Relaxed structures: Fe3GaGe2

In Fe3GaGe2, a fraction x of the Ga atoms was replaced by Al. Every composition used one cell of 12 atoms with 2 of these sites, and the atoms and the lattice relaxed.

Fe3GaGe2 (Cmmm), spin-polarized, relaxed in r2SCAN:
{"group": "Cmmm", "cell": {"a": 4.991, "b": 8.642, "c": 4.056}, "sites": [["Fe", "2b", 0, 0.5, 0], ["Fe", "4e", 0.25, 0.25, 0], ["Ga", "2a", 0, 0, 0], ["Ge", "4j", 0, 0.3334, 0.5]]}

Fe3GaGe2 (started in Cmmm), spin-polarized, relaxed in PBEsol:
{"group": "P6/mmm", "cell": {"a": 4.939, "c": 3.945}, "sites": [["Fe", "3f", 0, 0.5, 0], ["Ga", "1a", 0, 0, 0], ["Ge", "2d", "1/3", "2/3", 0.5]]}

Fe3GaGe2 (Cmmm), spin-polarized, relaxed in r2SCAN+rVV10:
{"group": "Cmmm", "cell": {"a": 4.974, "b": 8.612, "c": 4.041}, "sites": [["Fe", "2b", 0, 0.5, 0], ["Fe", "4e", 0.25, 0.25, 0], ["Ga", "2a", 0, 0, 0], ["Ge", "4j", 0, 0.3334, 0.5]]}

Fe3GaGe2 (Cmmm), spin-polarized, relaxed in HSE06 (doubtful):
{"group": "Cmmm", "cell": {"a": 5.088, "b": 8.8, "c": 4.168}, "sites": [["Fe", "2b", 0, 0.5, 0], ["Fe", "4e", 0.25, 0.25, 0], ["Ga", "2a", 0, 0, 0], ["Ge", "4j", 0, 0.3333, 0.5]]}

Fe3GaGe2 (Cmmm), spin-polarized, relaxed in HISS (doubtful):
{"group": "Cmmm", "cell": {"a": 5.106, "b": 8.83, "c": 4.166}, "sites": [["Fe", "2b", 0, 0.5, 0], ["Fe", "4e", 0.25, 0.25, 0], ["Ga", "2a", 0, 0, 0], ["Ge", "4j", 0, 0.3332, 0.5]]}

Fe6AlGaGe4 (Immm), spin-polarized, relaxed in PBEsol:
{"group": "Immm", "cell": {"a": 4.944, "b": 7.869, "c": 8.566}, "sites": [["Al", "2a", 0, 0, 0], ["Fe", "2b", 0, 0.5, 0.5], ["Fe", "2c", 0, 0, 0.5], ["Fe", "8m", 0.2494, 0.5, 0.249], ["Ga", "2d", 0, 0.5, 0], ["Ge", "8l", 0, 0.2505, 0.3333]]}

Fe6AlGaGe4 (Immm), spin-polarized, relaxed in r2SCAN+rVV10:
{"group": "Immm", "cell": {"a": 4.979, "b": 8.071, "c": 8.618}, "sites": [["Al", "2a", 0, 0, 0], ["Fe", "2b", 0, 0.5, 0.5], ["Fe", "2c", 0, 0, 0.5], ["Fe", "8m", 0.2499, 0, 0.2505], ["Ga", "2d", 0, 0.5, 0], ["Ge", "8l", 0, 0.2505, 0.3334]]}

Fe6AlGaGe4 (Immm), spin-polarized, relaxed in HSE06:
{"group": "Immm", "cell": {"a": 5.081, "b": 8.307, "c": 8.798}, "sites": [["Al", "2a", 0, 0, 0], ["Fe", "2b", 0, 0.5, 0.5], ["Fe", "2c", 0, 0, 0.5], ["Fe", "8m", 0.2494, 0, 0.2504], ["Ga", "2d", 0, 0.5, 0], ["Ge", "8l", 0, 0.2506, 0.3334]]}

Fe6AlGaGe4 (Immm), spin-polarized, relaxed in HISS (doubtful):
{"group": "Immm", "cell": {"a": 5.11, "b": 8.305, "c": 8.834}, "sites": [["Al", "2a", 0, 0, 0], ["Fe", "2b", 0, 0.5, 0.5], ["Fe", "2c", 0, 0, 0.5], ["Fe", "8m", 0.2499, 0, 0.2507], ["Ga", "2d", 0, 0.5, 0], ["Ge", "8l", 0, 0.2511, 0.333]]}

Fe3AlGe2 (Cmmm), spin-polarized, relaxed in r2SCAN:
{"group": "Cmmm", "cell": {"a": 4.998, "b": 8.651, "c": 4.046}, "sites": [["Al", "2a", 0, 0, 0], ["Fe", "2b", 0, 0.5, 0], ["Fe", "4e", 0.25, 0.25, 0], ["Ge", "4j", 0, 0.3333, 0.5]]}

Fe3AlGe2 (started in Cmmm), spin-polarized, relaxed in PBEsol:
{"group": "P6/mmm", "cell": {"a": 4.95, "c": 3.927}, "sites": [["Al", "1a", 0, 0, 0], ["Fe", "3f", 0, 0.5, 0], ["Ge", "2d", "1/3", "2/3", 0.5]]}

Fe3AlGe2 (Cmmm), spin-polarized, relaxed in r2SCAN+rVV10:
{"group": "Cmmm", "cell": {"a": 4.982, "b": 8.626, "c": 4.03}, "sites": [["Al", "2a", 0, 0, 0], ["Fe", "2b", 0, 0.5, 0], ["Fe", "4e", 0.25, 0.25, 0], ["Ge", "4j", 0, 0.3333, 0.5]]}

Fe3AlGe2 (Cmmm), spin-polarized, relaxed in HSE06:
{"group": "Cmmm", "cell": {"a": 5.069, "b": 8.778, "c": 4.134}, "sites": [["Al", "2a", 0, 0, 0], ["Fe", "2b", 0, 0.5, 0], ["Fe", "4e", 0.25, 0.25, 0], ["Ge", "4j", 0, 0.3335, 0.5]]}

Fe3AlGe2 (Cmmm), spin-polarized, relaxed in HISS (doubtful):
{"group": "Cmmm", "cell": {"a": 5.103, "b": 8.83, "c": 4.137}, "sites": [["Al", "2a", 0, 0, 0], ["Fe", "2b", 0, 0.5, 0], ["Fe", "4e", 0.25, 0.25, 0], ["Ge", "4j", 0, 0.3332, 0.5]]}
